Relaxed surfaces of MoO3 (P63/m)

Miller indices refer to the conventional cell with roughly a = 10.6 Å, c = 3.7 Å. A slab's termination, or an adsorbate's site, needn't be the most stable one. Unless it was free, the lattice is the bulk crystal's, which may come from another functional.

A (10-10) slab (12 Mo and 36 O atoms), relaxed in r2SCAN+U with the first 28 atoms held:
48
Lattice="3.7007 0 0 0 10.7273 0 0 0 33.8094" pbc="T T F"
O 2.776 4.21 11.935
O 2.776 1.582 12.429
O 2.776 6.892 12.584
O 0.925 9.36 12.552
Mo 2.776 3.055 13.212
O 0.925 3.11 13.856
Mo 0.925 9.419 14.22
O 0.925 0.375 14.582
O 2.776 4.989 14.582
O 0.925 7.203 14.574
O 2.776 8.888 14.59
Mo 2.776 6.672 14.944
O 2.776 2.254 15.308
Mo 0.925 2.308 15.952
O 2.776 6.731 16.612
O 0.925 9.199 16.58
O 0.925 3.782 16.736
O 0.925 1.154 17.229
Mo 0.925 9.727 18.219
O 2.776 10.313 18.493
O 0.925 8.312 19.103
O 2.776 2.415 19.351
O 0.925 0.415 19.961
Mo 2.776 1 20.236
O 2.776 9.574 21.225
O 2.776 6.945 21.719
O 0.925 3.997 21.843
O 2.776 1.529 21.874
O 0.925 4.172 7.343
Mo 0.925 4.318 9.013
O 2.776 4.979 9.277
O 0.925 2.761 9.632
O 2.776 7.848 10.078
O 0.925 5.84 10.636
Mo 2.776 6.414 10.928
Mo 2.776 8.414 22.507
O 0.925 8.49 23.116
Mo 0.925 4 23.5
O 2.776 10.37 23.883
O 0.925 1.878 23.977
O 2.776 3.516 23.985
O 0.925 5.636 23.987
Mo 2.776 1.296 24.31
O 2.776 7.653 24.597
Mo 0.925 7.75 25.301
O 2.776 1.301 25.975
O 0.925 9.268 26.02
O 0.925 6.667 26.585

A (21-31) slab (24 Mo and 72 O atoms), relaxed in r2SCAN+U with the first 34 atoms held:
96
Lattice="11.3477 0 0 -2.6566 12.7592 0 0 0 24.7257" pbc="T T F"
O 7.871 6.353 10.647
O 7.714 3.565 10.658
O 6.817 0.986 10.822
Mo 3.087 5.662 10.875
O 1.117 9.32 11.054
O 2.504 11.402 11.125
Mo 3.19 2.301 11.303
O -0.54 6.977 11.356
O 9.754 1.61 11.531
O 9.911 4.398 11.521
Mo 7.816 5.151 11.804
O 4.281 1.113 11.904
O 3.845 3.957 12.122
Mo 3.661 12.67 12.071
O 1.797 2.06 12.19
O 1.26 5.097 12.274
O 4.999 11.71 12.341
O -0.171 11.41 12.384
O 6.225 5.265 12.452
O 5.687 8.301 12.536
O 3.639 6.405 12.604
Mo 1.167 10.45 12.655
O 3.203 9.248 12.821
Mo -0.332 5.21 12.922
O 8.921 5.963 13.205
O 9.078 8.751 13.194
O 8.024 3.384 13.369
Mo 4.294 8.06 13.423
O 2.323 11.718 13.601
O 6.368 1.041 13.672
Mo 4.397 4.699 13.85
O 0.667 9.375 13.903
O -0.387 4.008 14.079
O -0.23 6.796 14.068
O 9.937 5.573 6.211
O 6.039 12.603 6.806
O -1.307 11.67 7.092
O 1.366 1.626 7.488
O 3.402 3.466 7.502
O 0.861 4.429 7.647
Mo -0.742 5.381 7.736
O 6.646 3.886 8.056
Mo 8.087 0.235 8.322
O 6.391 1.107 8.262
Mo 2.02 3.121 8.361
O 3.148 10.978 8.45
Mo -1.074 12.691 8.404
O -0.382 6.993 8.515
O 9.516 4.48 8.72
O 1.205 9.118 8.686
O 8.763 1.899 8.984
O 0.523 11.821 9.117
Mo 6.551 2.732 9.261
O 5.694 11.689 9.347
Mo 1.825 10.609 9.416
O -2.406 12.463 9.4
O 2.622 1.625 9.574
O 0.038 2.754 9.706
O 4.988 2.939 9.951
O 2.425 4.025 10.045
O 4.481 5.917 9.989
O -1.397 9.109 9.963
Mo -0.098 8.069 10.084
O 1.979 6.821 10.234
Mo 9.796 2.812 10.377
Mo 9.036 7.55 14.349
O 5.505 3.54 14.492
Mo 7.582 2.292 14.642
O 3.003 4.445 14.737
O 5.059 6.336 14.681
O 8.881 1.252 14.763
O 2.496 7.422 14.774
O 7.446 7.607 15.02
O 4.862 8.737 15.152
O 7.233 10.657 15.326
Mo 3.003 12.511 15.31
O -0.867 11.432 15.379
Mo 0.933 7.629 15.465
O 4.305 11.3 15.609
O -1.279 8.462 15.742
O 6.279 1.243 16.04
O 9.315 5.881 16.005
O 7.866 3.368 16.211
Mo 5.902 10.429 16.321
O 1.679 12.143 16.276
Mo 5.464 7.241 16.365
Mo -0.602 10.126 16.403
O 1.094 9.254 16.464
O 0.838 6.476 16.669
Mo 8.226 4.98 16.99
O 6.624 5.932 17.079
O 4.082 6.895 17.224
O 6.118 8.735 17.238
O 6.135 11.45 17.633
O -1.211 10.518 17.92
O 8.895 4.789 18.515

A (10-11) slab (18 Mo and 54 O atoms), relaxed in r2SCAN+U:
72
Lattice="10.7273 0 0 5.3636 10.0001 0 0 0 24.6772" pbc="T T F"
O 7.501 3.756 6.609
O 9.286 7.246 7.173
O 2.51 1.516 7.488
O 5.22 2.899 7.581
O 2.862 4.132 7.767
O 11.301 8.806 7.921
Mo 7.045 3.127 8.085
Mo 3.665 2.278 8.426
O 11.925 6.273 8.412
O 7.054 1.282 8.518
Mo 10.21 7.044 8.553
O 8.924 3.031 8.658
Mo 13.245 5.176 9.141
O 4.491 0.939 9.168
O 3.855 6.18 9.158
O 9.464 5.683 9.312
Mo 11.735 9.748 9.332
O 6.766 4.26 9.505
O 11.436 3.916 9.676
O 13.126 8.984 9.873
O 3.285 3.341 10.035
O 10.218 8.288 10.052
Mo 9.806 3.536 10.152
O 6.795 6.671 10.786
O 9.921 2.109 11.022
O 5.797 0.251 11.223
O 13.04 5.315 11.181
Mo 6.704 5.083 11.286
O 8.828 4.589 11.489
O 5.04 4.825 11.63
O 8.273 9.52 11.576
Mo 9.703 8.737 11.941
O 6.885 2.766 12.022
Mo 3.089 3.437 12.035
O 1.653 2.619 12.249
O 11.805 7.721 12.201
O 14.438 7.381 12.428
O 4.286 2.279 12.477
Mo 13.002 6.563 12.642
Mo 6.388 1.263 12.736
O 9.206 7.234 12.655
O 11.051 5.175 13.047
O 7.818 0.48 13.101
O 7.262 5.411 13.188
Mo 9.387 4.917 13.391
O 3.051 4.685 13.496
O 10.294 9.749 13.454
O 6.17 7.891 13.655
O 9.296 3.329 13.891
Mo 6.285 6.464 14.525
O 5.873 1.712 14.625
O 12.806 6.659 14.642
O 2.965 1.016 14.805
O 4.655 6.084 15.001
O 9.325 5.74 15.172
Mo 4.356 0.252 15.345
O 6.627 4.317 15.365
O 12.235 3.82 15.519
Mo 2.846 4.824 15.536
O 11.6 9.061 15.51
O 7.167 6.969 16.019
Mo 5.881 2.956 16.124
O 9.036 8.718 16.159
O 4.166 3.727 16.265
Mo 12.425 7.722 16.251
Mo 9.046 6.873 16.593
O 4.789 1.194 16.756
O 13.229 5.868 16.91
O 10.871 7.101 17.096
O 13.581 8.484 17.189
O 6.805 2.754 17.504
O 8.59 6.244 18.068

A (10-10) slab (12 Mo and 36 O atoms), relaxed in r2SCAN+U:
48
Lattice="3.7007 0 0 0 10.7273 0 0 0 32.9124" pbc="T T F"
O 2.776 2.021 7.079
O 0.925 0.276 8.052
Mo 2.776 0.82 8.245
O 2.776 9.442 9.063
O 2.776 6.857 9.704
O 2.776 1.633 9.766
O 0.925 4.08 9.765
Mo 2.776 8.366 10.418
O 0.925 8.457 11.049
Mo 0.925 4.084 11.431
O 0.925 1.869 11.75
O 2.776 10.368 11.685
O 2.776 3.552 11.796
O 0.925 5.76 11.836
Mo 2.776 1.319 12.084
O 2.776 7.638 12.524
Mo 0.925 7.683 13.173
O 2.776 1.339 13.754
O 0.925 3.845 13.806
O 0.925 9.173 13.928
O 0.925 6.549 14.466
Mo 0.925 4.365 15.445
O 2.776 4.953 15.719
O 0.925 2.944 16.321
O 2.776 7.783 16.591
O 0.925 5.775 17.194
Mo 2.776 6.363 17.467
O 2.776 4.178 18.446
O 2.776 1.555 18.985
O 2.776 6.882 19.107
O 0.925 9.388 19.159
Mo 2.776 3.044 19.74
O 0.925 3.089 20.389
Mo 0.925 9.408 20.828
O 2.776 4.967 21.076
O 0.925 7.175 21.116
O 0.925 0.359 21.228
O 2.776 8.858 21.162
Mo 2.776 6.643 21.482
O 2.776 2.27 21.864
Mo 0.925 2.361 22.495
O 2.776 6.647 23.148
O 0.925 9.094 23.146
O 0.925 3.87 23.208
O 0.925 1.286 23.849
Mo 0.925 9.907 24.668
O 2.776 10.451 24.86
O 0.925 8.707 25.833

A (11-20) slab (12 Mo and 36 O atoms), relaxed in r2SCAN+U with the first 29 atoms held:
48
Lattice="3.7007 0 0 0 18.5802 0 0 0 29.8921" pbc="T T F"
O 2.776 8.556 11.915
Mo 0.925 8.282 12.5
O 2.776 11.288 12.654
Mo 0.925 4.283 12.808
O 0.925 2.615 12.867
O 0.925 6.643 13.028
O 0.925 16.089 13.081
O 2.776 4.653 13.339
Mo 2.776 12.565 13.808
O 0.925 13.209 13.754
O 0.925 9.166 13.915
O 2.776 0.124 14.448
O 2.776 14.661 14.61
Mo 0.925 15.305 14.555
O 0.925 4.637 15.025
O 2.776 2.647 15.335
O 2.776 11.782 15.282
O 2.776 6.675 15.497
Mo 2.776 5.007 15.555
O 0.925 16.582 15.71
Mo 2.776 1.008 15.864
O 0.925 0.734 16.449
O 0.925 13.935 16.489
O 2.776 4.645 17.238
O 2.776 17.846 17.278
Mo 0.925 17.572 17.864
O 0.925 11.906 18.231
Mo 0.925 13.573 18.172
O 0.925 15.933 18.392
O 2.776 2.286 7.163
O 0.925 6.826 7.69
O 0.925 3.939 8.443
Mo 2.776 3.24 8.542
O 2.776 9.348 8.936
Mo 0.925 6.016 9.147
O 2.776 5.366 9.177
O 2.776 2.194 9.852
O 2.776 11.832 9.926
O 0.925 7.256 10.341
Mo 2.776 10.208 10.374
O 0.925 9.955 11.031
O 0.925 4.631 11.122
O 2.776 13.932 18.707
O 0.925 18.464 19.272
O 0.925 13.984 20.33
Mo 2.776 14.432 20.883
O 2.776 16.097 21.08
O 2.776 13.765 22.42
